Relaxed structures from a DFT study of SiBr4 adsorbed on bare α-Al2O3(0001)

They can include metastable forms and reference structures, such as a clean host or a free molecule. Learned potentials proposed many of the starting structures, and made any amorphous part.

A slab (Al56Br4O84Si), relaxed in r2SCAN+rVV10 with the first 35 atoms held:
145
Lattice="12.5758 0 0 -6.2879 10.891 0 0 0 28" pbc="T T F"
Al 0.001 0 5
Al 8.085 1.556 5
Al 3.594 3.112 5
Al -0.897 4.668 5
Al 7.187 6.224 5
Al 2.696 7.78 5
Al -1.796 9.335 5
O 11.002 0.59 5.137
O 1.299 1.069 5.137
O 3.871 1.453 5.137
O 6.511 2.146 5.137
O 9.383 2.625 5.137
O -0.621 3.009 5.137
O 2.019 3.702 5.137
O 4.892 4.181 5.137
O 7.464 4.565 5.137
O -2.472 5.258 5.137
O 0.401 5.737 5.137
O 2.972 6.121 5.137
O 5.612 6.814 5.137
O -4.091 7.293 5.137
O -1.519 7.677 5.137
O 1.121 8.369 5.137
O 3.994 8.848 5.137
O 6.565 9.233 5.137
O -3.37 9.925 5.137
O -0.498 10.404 5.137
O 2.074 10.789 5.137
Al 5.391 1.038 6.002
Al 0.899 2.594 6.002
Al 8.984 4.149 6.002
Al 4.492 5.705 6.002
Al 0.001 7.261 6.002
Al -4.49 8.817 6.002
Al 3.594 10.373 6.002
Al 2.695 0.52 6.284
Al 10.78 2.075 6.283
Al 6.289 3.631 6.284
Al 1.797 5.187 6.284
Al -2.694 6.742 6.284
Al 5.39 8.298 6.284
Al 0.9 9.854 6.284
O 4.276 0.062 7.285
O 6.789 0.561 7.28
O 9.594 0.932 7.278
O -0.213 1.619 7.277
O 2.302 2.116 7.282
O 5.1 2.49 7.284
O 7.867 3.174 7.28
O 10.383 3.674 7.277
O 0.613 4.048 7.28
O 3.38 4.731 7.28
O 5.892 5.228 7.28
O 8.696 5.603 7.282
O -1.111 6.288 7.28
O 1.404 6.787 7.284
O 4.205 7.156 7.281
O 6.973 7.839 7.284
O -3.088 8.339 7.285
O -0.287 8.715 7.285
O 2.479 9.397 7.282
O 4.997 9.894 7.28
O -4.777 10.266 7.28
Al 0.002 0.002 8.169
Al 8.086 1.555 8.17
Al 3.59 3.115 8.179
Al -0.899 4.667 8.169
Al 7.186 6.219 8.179
Al 2.7 7.781 8.178
Al -1.796 9.335 8.181
Al 5.387 1.039 8.58
Al 0.901 2.593 8.591
Al 8.983 4.151 8.59
Al 4.492 5.705 8.579
Al 0.004 7.263 8.581
Al -4.49 8.813 8.58
Al 3.593 10.372 8.59
O 8.368 0.107 9.472
O 11.181 0.48 9.464
O 1.115 0.969 9.471
O 3.88 1.659 9.489
O 6.678 2.033 9.479
O 9.198 2.526 9.465
O -0.615 3.219 9.464
O 2.2 3.591 9.47
O 4.707 4.093 9.484
O 7.47 4.777 9.471
O -2.294 5.148 9.472
O 0.219 5.649 9.478
O 2.989 6.325 9.484
O 5.782 6.697 9.484
O 8.303 7.198 9.488
O -1.502 7.882 9.486
O 1.294 8.258 9.488
O 3.807 8.747 9.47
O 6.58 9.434 9.478
O -3.201 9.808 9.486
O -0.684 10.317 9.486
Al 2.684 0.523 10.481
Al 10.781 2.075 10.454
Al 6.29 3.633 10.472
Al 1.799 5.183 10.472
Al -2.692 6.731 10.481
Al 5.388 8.299 10.471
Al 0.908 9.861 10.481
Al 12.572 0.002 10.743
Al 8.089 1.559 10.745
Al -0.896 4.662 10.744
Al 3.581 3.11 10.764
Al 7.194 6.214 10.764
Al 2.701 7.79 10.763
Al -1.796 9.336 10.763
O 6.971 0.455 11.626
O 9.606 1.149 11.615
O -0.407 1.52 11.614
O 2.453 2.01 11.632
O 5.109 2.699 11.624
O 7.689 3.086 11.605
O -2.009 3.555 11.615
O 0.626 4.245 11.603
O 3.189 4.635 11.63
O 6.07 5.112 11.629
O 8.712 5.788 11.632
O -1.293 6.183 11.626
O 1.58 6.673 11.624
O 4.217 7.368 11.629
O 6.787 7.743 11.624
O -2.913 8.221 11.626
O -0.272 8.925 11.627
O 2.311 9.319 11.632
O 5.162 9.783 11.603
O -4.777 10.477 11.626
O -2.203 10.861 11.627
Al 5.389 1.038 11.721
Al 4.492 5.705 11.716
Al 0.002 7.262 11.721
Al -4.49 8.816 11.721
Al 0.879 2.591 11.864
Al 8.995 4.133 11.854
Al 3.603 10.39 11.858
Br 0.035 3.137 14.594
Br 8.953 3.104 14.602
Br 4.521 10.845 14.593
Si 10.791 2.065 15.239
Br 10.8 2.062 17.431

A slab (Al56Br4O84Si), relaxed in r2SCAN+rVV10 with the first 35 atoms held:
145
Lattice="12.5758 0 0 -6.2879 10.891 0 0 0 28" pbc="T T F"
Al 0.001 0 5
Al 8.085 1.556 5
Al 3.594 3.112 5
Al -0.897 4.668 5
Al 7.187 6.224 5
Al 2.696 7.78 5
Al -1.796 9.335 5
O 11.002 0.59 5.137
O 1.299 1.069 5.137
O 3.871 1.453 5.137
O 6.511 2.146 5.137
O 9.383 2.625 5.137
O -0.621 3.009 5.137
O 2.019 3.702 5.137
O 4.892 4.181 5.137
O 7.464 4.565 5.137
O -2.472 5.258 5.137
O 0.401 5.737 5.137
O 2.972 6.121 5.137
O 5.612 6.814 5.137
O -4.091 7.293 5.137
O -1.519 7.677 5.137
O 1.121 8.369 5.137
O 3.994 8.848 5.137
O 6.565 9.233 5.137
O -3.37 9.925 5.137
O -0.498 10.404 5.137
O 2.074 10.789 5.137
Al 5.391 1.038 6.002
Al 0.899 2.594 6.002
Al 8.984 4.149 6.002
Al 4.492 5.705 6.002
Al 0.001 7.261 6.002
Al -4.49 8.817 6.002
Al 3.594 10.373 6.002
Al 2.696 0.519 6.284
Al 10.781 2.075 6.284
Al 6.288 3.632 6.284
Al 1.797 5.187 6.283
Al -2.694 6.742 6.284
Al 5.391 8.298 6.284
Al 0.899 9.853 6.284
O 4.278 0.059 7.285
O 6.793 0.56 7.285
O 9.594 0.935 7.285
O -0.216 1.617 7.282
O 2.302 2.115 7.28
O 5.104 2.487 7.28
O 7.869 3.173 7.285
O 10.382 3.673 7.28
O 0.611 4.044 7.277
O 3.38 4.731 7.278
O 5.895 5.228 7.282
O 8.693 5.602 7.284
O -1.115 6.286 7.28
O 1.401 6.785 7.278
O 4.206 7.159 7.28
O 6.973 7.843 7.281
O -3.091 8.34 7.281
O -0.287 8.714 7.282
O 2.482 9.4 7.28
O 4.997 9.899 7.285
O -4.777 10.268 7.281
Al 0.006 0.002 8.179
Al 8.085 1.556 8.181
Al 3.594 3.114 8.17
Al -0.897 4.667 8.17
Al 7.184 6.227 8.179
Al 2.694 7.78 8.17
Al -1.797 9.331 8.179
Al 5.391 1.034 8.581
Al 0.898 2.592 8.591
Al 8.98 4.151 8.581
Al 4.494 5.705 8.591
Al 0 7.262 8.591
Al -4.491 8.817 8.579
Al 3.597 10.375 8.581
O 8.379 0.103 9.486
O 11.175 0.479 9.489
O 1.113 0.968 9.47
O 3.885 1.655 9.479
O 6.68 2.028 9.486
O 9.197 2.538 9.486
O -0.615 3.219 9.472
O 2.198 3.591 9.465
O 4.708 4.081 9.472
O 7.473 4.77 9.489
O -2.305 5.144 9.478
O 0.216 5.637 9.465
O 2.979 6.331 9.465
O 5.793 6.703 9.471
O 8.3 7.204 9.484
O -1.514 7.889 9.47
O 1.3 8.26 9.472
O 3.812 8.761 9.479
O 6.582 9.438 9.485
O -3.201 9.809 9.485
O -0.68 10.31 9.489
Al 2.693 0.519 10.472
Al 10.789 2.082 10.482
Al 6.278 3.635 10.482
Al 1.797 5.187 10.454
Al -2.692 6.745 10.472
Al 5.392 8.296 10.472
Al 0.901 9.842 10.482
Al 3.589 3.114 10.744
Al -0.893 4.671 10.744
Al 2.696 7.775 10.745
Al 0.006 0.012 10.764
Al 8.085 1.556 10.763
Al 7.175 6.222 10.764
Al -1.788 9.326 10.764
O 6.968 0.441 11.627
O 9.61 1.146 11.627
O -0.383 1.54 11.633
O 2.466 2.004 11.604
O 5.104 2.697 11.626
O 7.678 3.081 11.627
O -2.011 3.567 11.627
O 0.622 4.261 11.615
O 3.186 4.632 11.615
O 6.046 5.121 11.633
O 8.703 5.811 11.624
O -1.293 6.198 11.603
O 1.583 6.667 11.615
O 4.219 7.357 11.604
O 6.783 7.747 11.63
O -2.913 8.224 11.63
O -0.271 8.899 11.633
O 2.3 9.295 11.627
O 5.173 9.786 11.624
O -4.766 10.48 11.63
O -2.196 10.854 11.624
Al 5.391 1.036 11.722
Al 8.982 4.15 11.721
Al -4.491 8.817 11.717
Al 3.595 10.374 11.722
Al 0.908 2.612 11.861
Al 4.473 5.703 11.858
Al 0.012 7.245 11.861
Br 1.813 3.078 14.595
Br -0.057 6.221 14.592
Br 3.598 6.272 14.594
Si 1.786 5.19 15.239
Br 1.785 5.191 17.432

A slab (Al56Br4O84Si), relaxed in r2SCAN+rVV10 with the first 35 atoms held:
145
Lattice="12.5758 0 0 -6.2879 10.891 0 0 0 28" pbc="T T F"
Al 0.001 0 5
Al 8.085 1.556 5
Al 3.594 3.112 5
Al -0.897 4.668 5
Al 7.187 6.224 5
Al 2.696 7.78 5
Al -1.796 9.335 5
O 11.002 0.59 5.137
O 1.299 1.069 5.137
O 3.871 1.453 5.137
O 6.511 2.146 5.137
O 9.383 2.625 5.137
O -0.621 3.009 5.137
O 2.019 3.702 5.137
O 4.892 4.181 5.137
O 7.464 4.565 5.137
O -2.472 5.258 5.137
O 0.401 5.737 5.137
O 2.972 6.121 5.137
O 5.612 6.814 5.137
O -4.091 7.293 5.137
O -1.519 7.677 5.137
O 1.121 8.369 5.137
O 3.994 8.848 5.137
O 6.565 9.233 5.137
O -3.37 9.925 5.137
O -0.498 10.404 5.137
O 2.074 10.789 5.137
Al 5.391 1.038 6.002
Al 0.899 2.594 6.002
Al 8.984 4.149 6.002
Al 4.492 5.705 6.002
Al 0.001 7.261 6.002
Al -4.49 8.817 6.002
Al 3.594 10.373 6.002
Al 2.695 0.519 6.283
Al 10.78 2.074 6.283
Al 6.289 3.631 6.283
Al 1.797 5.186 6.285
Al -2.694 6.743 6.285
Al 5.391 8.299 6.283
Al 0.899 9.854 6.285
O 4.278 0.063 7.282
O 6.79 0.562 7.28
O 9.593 0.934 7.28
O -0.214 1.62 7.277
O 2.302 2.118 7.28
O 5.102 2.491 7.282
O 7.869 3.173 7.282
O 10.384 3.673 7.282
O 0.611 4.048 7.283
O 3.381 4.731 7.28
O 5.896 5.228 7.282
O 8.696 5.599 7.28
O -1.112 6.285 7.287
O 1.403 6.785 7.287
O 4.204 7.156 7.282
O 6.972 7.84 7.28
O -3.087 8.339 7.283
O -0.288 8.713 7.287
O 2.478 9.396 7.282
O 4.993 9.895 7.277
O -4.776 10.268 7.277
Al 0.001 0 8.164
Al 8.084 1.553 8.174
Al 3.592 3.114 8.174
Al -0.898 4.665 8.18
Al 7.19 6.224 8.174
Al 2.699 7.781 8.18
Al -1.798 9.338 8.18
Al 5.39 1.038 8.579
Al 0.9 2.594 8.591
Al 8.984 4.149 8.579
Al 4.493 5.706 8.579
Al 0.001 7.261 8.585
Al -4.49 8.815 8.591
Al 3.593 10.373 8.591
O 8.365 0.107 9.47
O 11.18 0.481 9.465
O 1.115 0.97 9.465
O 3.885 1.66 9.479
O 6.678 2.031 9.482
O 9.198 2.534 9.479
O -0.613 3.219 9.474
O 2.199 3.595 9.47
O 4.709 4.093 9.482
O 7.479 4.768 9.482
O -2.304 5.141 9.488
O 0.216 5.644 9.49
O 2.989 6.325 9.488
O 5.784 6.698 9.478
O 8.303 7.19 9.47
O -1.507 7.883 9.49
O 1.293 8.256 9.49
O 3.808 8.75 9.474
O 6.571 9.441 9.465
O -3.192 9.813 9.474
O -0.683 10.317 9.488
Al 2.689 0.519 10.466
Al 10.783 2.069 10.466
Al 6.289 3.631 10.479
Al 1.797 5.18 10.482
Al -2.7 6.746 10.482
Al 5.394 8.304 10.466
Al 0.906 9.858 10.483
Al 0.001 0 10.732
Al 8.088 1.549 10.752
Al 3.587 3.113 10.752
Al -0.894 4.659 10.764
Al 7.192 6.229 10.752
Al 2.702 7.787 10.765
Al -1.805 9.337 10.765
O 6.969 0.448 11.63
O 9.607 1.131 11.606
O -0.403 1.516 11.615
O 2.466 2.007 11.606
O 5.109 2.699 11.622
O 7.686 3.074 11.622
O -2.015 3.55 11.629
O 0.624 4.234 11.634
O 3.193 4.633 11.63
O 6.072 5.119 11.622
O 8.705 5.811 11.63
O -1.299 6.189 11.627
O 1.579 6.671 11.627
O 4.223 7.37 11.629
O 6.795 7.753 11.605
O -2.933 8.236 11.634
O -0.277 8.923 11.628
O 2.312 9.315 11.634
O 5.178 9.784 11.615
O -4.773 10.483 11.615
O -2.204 10.862 11.629
Al 5.389 1.038 11.718
Al 8.984 4.148 11.718
Al 4.493 5.706 11.718
Al 0.001 7.261 11.732
Al 0.892 2.576 11.857
Al -4.502 8.831 11.859
Al 3.613 10.376 11.86
Br 10.488 0.282 14.616
Br 1.299 1.647 14.619
Br 7.078 8.925 14.617
Si 6.288 10.879 15.27
Br 6.283 10.877 17.461

A slab (Al56Br4O84Si), relaxed in r2SCAN+rVV10 with the first 35 atoms held:
145
Lattice="12.5758 0 0 -6.2879 10.891 0 0 0 28" pbc="T T F"
Al 0.001 0 5
Al 8.085 1.556 5
Al 3.594 3.112 5
Al -0.897 4.668 5
Al 7.187 6.224 5
Al 2.696 7.78 5
Al -1.796 9.335 5
O 11.002 0.59 5.137
O 1.299 1.069 5.137
O 3.871 1.453 5.137
O 6.511 2.146 5.137
O 9.383 2.625 5.137
O -0.621 3.009 5.137
O 2.019 3.702 5.137
O 4.892 4.181 5.137
O 7.464 4.565 5.137
O -2.472 5.258 5.137
O 0.401 5.737 5.137
O 2.972 6.121 5.137
O 5.612 6.814 5.137
O -4.091 7.293 5.137
O -1.519 7.677 5.137
O 1.121 8.369 5.137
O 3.994 8.848 5.137
O 6.565 9.233 5.137
O -3.37 9.925 5.137
O -0.498 10.404 5.137
O 2.074 10.789 5.137
Al 5.391 1.038 6.002
Al 0.899 2.594 6.002
Al 8.984 4.149 6.002
Al 4.492 5.705 6.002
Al 0.001 7.261 6.002
Al -4.49 8.817 6.002
Al 3.594 10.373 6.002
Al 2.694 0.516 6.275
Al 10.78 2.075 6.286
Al 6.295 3.634 6.283
Al 1.793 5.191 6.285
Al -2.695 6.739 6.281
Al 5.39 8.3 6.283
Al 0.902 9.855 6.286
O 4.279 0.069 7.286
O 6.793 0.566 7.285
O 9.592 0.935 7.283
O -0.214 1.62 7.276
O 2.301 2.123 7.271
O 5.1 2.488 7.285
O 7.866 3.178 7.278
O 10.381 3.676 7.272
O 0.624 4.05 7.293
O 3.371 4.738 7.284
O 5.89 5.235 7.282
O 8.694 5.598 7.277
O -1.104 6.284 7.283
O 1.409 6.785 7.292
O 4.201 7.161 7.291
O 6.969 7.834 7.279
O -3.085 8.325 7.262
O -0.277 8.708 7.277
O 2.479 9.399 7.288
O 4.989 9.896 7.276
O -4.778 10.266 7.268
Al 3.583 3.118 8.114
Al 8.089 1.568 8.181
Al -0.906 4.666 8.175
Al 7.194 6.213 8.185
Al 2.693 7.788 8.193
Al -1.783 9.313 8.15
Al 6.285 10.886 8.161
Al 5.408 1.033 8.599
Al 0.881 2.614 8.62
Al 8.989 4.158 8.593
Al 4.497 5.741 8.588
Al 0.012 7.249 8.598
Al -4.513 8.781 8.577
Al 3.593 10.383 8.591
O 1.142 0.99 9.436
O -0.635 3.24 9.442
O 4.737 4.104 9.44
O -3.171 9.763 9.384
O 8.365 0.112 9.485
O 11.185 0.496 9.468
O 3.822 1.684 9.482
O 6.683 2.051 9.473
O 9.191 2.536 9.475
O 2.212 3.557 9.539
O 7.476 4.779 9.483
O -2.297 5.163 9.472
O 0.234 5.636 9.498
O 2.993 6.317 9.517
O 5.793 6.723 9.495
O 8.302 7.182 9.465
O -1.495 7.882 9.482
O 1.296 8.257 9.499
O 3.814 8.766 9.492
O 6.576 9.464 9.451
O -0.685 10.301 9.467
Al 2.7 0.386 10.22
Al 10.792 2.094 10.461
Al 6.321 3.644 10.475
Al -2.7 6.76 10.484
Al 5.422 8.341 10.489
Al 0.893 9.875 10.492
Al 3.683 3.215 10.626
Al 1.766 5.148 10.554
Al -0.882 4.669 10.748
Al -1.791 9.349 10.745
Al 0.021 0.083 10.751
Al 8.072 1.563 10.768
Al 7.197 6.27 10.778
Al 2.7 7.785 10.775
O 4.032 0.058 11.51
O -4.705 10.555 11.499
O 6.919 0.475 11.622
O 9.602 1.154 11.618
O -0.372 1.591 11.587
O 5.059 2.684 11.588
O 7.681 3.095 11.641
O -2.021 3.572 11.598
O 0.611 4.191 11.646
O 3.207 4.595 11.647
O 6.058 5.135 11.617
O 8.707 5.817 11.64
O -1.297 6.204 11.618
O 4.23 7.387 11.647
O 6.837 7.82 11.631
O -2.944 8.279 11.599
O -0.29 8.941 11.646
O 2.303 9.324 11.633
O 5.203 9.832 11.627
O 1.577 6.672 11.656
Al 8.989 4.16 11.824
Al 4.481 5.722 11.779
Al -0.002 7.274 11.787
Al 3.612 10.391 11.777
Al 5.353 1.046 11.982
Al -4.478 8.923 11.992
Al 0.362 2.77 12.621
O 1.94 2.018 13.186
Si 2.496 1.148 14.36
Br 4.801 1.074 14.445
Br -4.386 9.813 14.463
Br -0.786 3.187 14.597
Br 2.084 1.788 16.406
